Relaxed crystal structures

Er2SiI2 (R-3m), relaxed in HSE06+D3:
{"group": "R-3m", "cell": {"a": 4.108, "c": 30.627}, "sites": [["Er", "6c", 0, 0, 0.3828], ["Si", "3a", 0, 0, 0], ["I", "6c", 0, 0, 0.2196]]}

Mg2TeI2 (R-3m), relaxed in HSE06+D3:
{"group": "R-3m", "cell": {"a": 4.097, "c": 30.07}, "sites": [["Mg", "6c", 0, 0, 0.3898], ["Te", "3a", 0, 0, 0], ["I", "6c", 0, 0, 0.2221]]}

Er2SnI2 (R-3m), relaxed in HSE06+D3:
{"group": "R-3m", "cell": {"a": 4.282, "c": 30.73}, "sites": [["Er", "6c", 0, 0, 0.3867], ["Sn", "3a", 0, 0, 0], ["I", "6c", 0, 0, 0.2184]]}

PbEr2I2 (R-3m), relaxed in HSE06+D3:
{"group": "R-3m", "cell": {"a": 4.295, "c": 30.71}, "sites": [["Er", "6c", 0, 0, 0.3874], ["Pb", "3a", 0, 0, 0], ["I", "6c", 0, 0, 0.2181]]}

Y2SiCl2 (R-3m), relaxed in HSE06+D3:
{"group": "R-3m", "cell": {"a": 4.007, "c": 27.149}, "sites": [["Y", "6c", 0, 0, 0.3923], ["Si", "3a", 0, 0, 0], ["Cl", "6c", 0, 0, 0.2173]]}

Ca2SeI2 (R-3m), relaxed in HSE06+D3:
{"group": "R-3m", "cell": {"a": 4.257, "c": 30.816}, "sites": [["Ca", "6c", 0, 0, 0.387], ["Se", "3a", 0, 0, 0], ["I", "6c", 0, 0, 0.2201]]}

CaI2 (P-3m1), relaxed in HSE06+D3:
{"group": "P-3m1", "cell": {"a": 4.407, "c": 6.794}, "sites": [["Ca", "1a", 0, 0, 0], ["I", "2d", "1/3", "2/3", 0.2606]]}

Mg2TeCl2 (R-3m), relaxed in HSE06+D3:
{"group": "R-3m", "cell": {"a": 3.87, "c": 26.74}, "sites": [["Mg", "6c", 0, 0, 0.3999], ["Te", "3a", 0, 0, 0], ["Cl", "6c", 0, 0, 0.2203]]}

Mg2TeBr2 (R-3m), relaxed in HSE06+D3:
{"group": "R-3m", "cell": {"a": 3.955, "c": 28.177}, "sites": [["Mg", "6c", 0, 0, 0.3954], ["Te", "3a", 0, 0, 0], ["Br", "6c", 0, 0, 0.221]]}
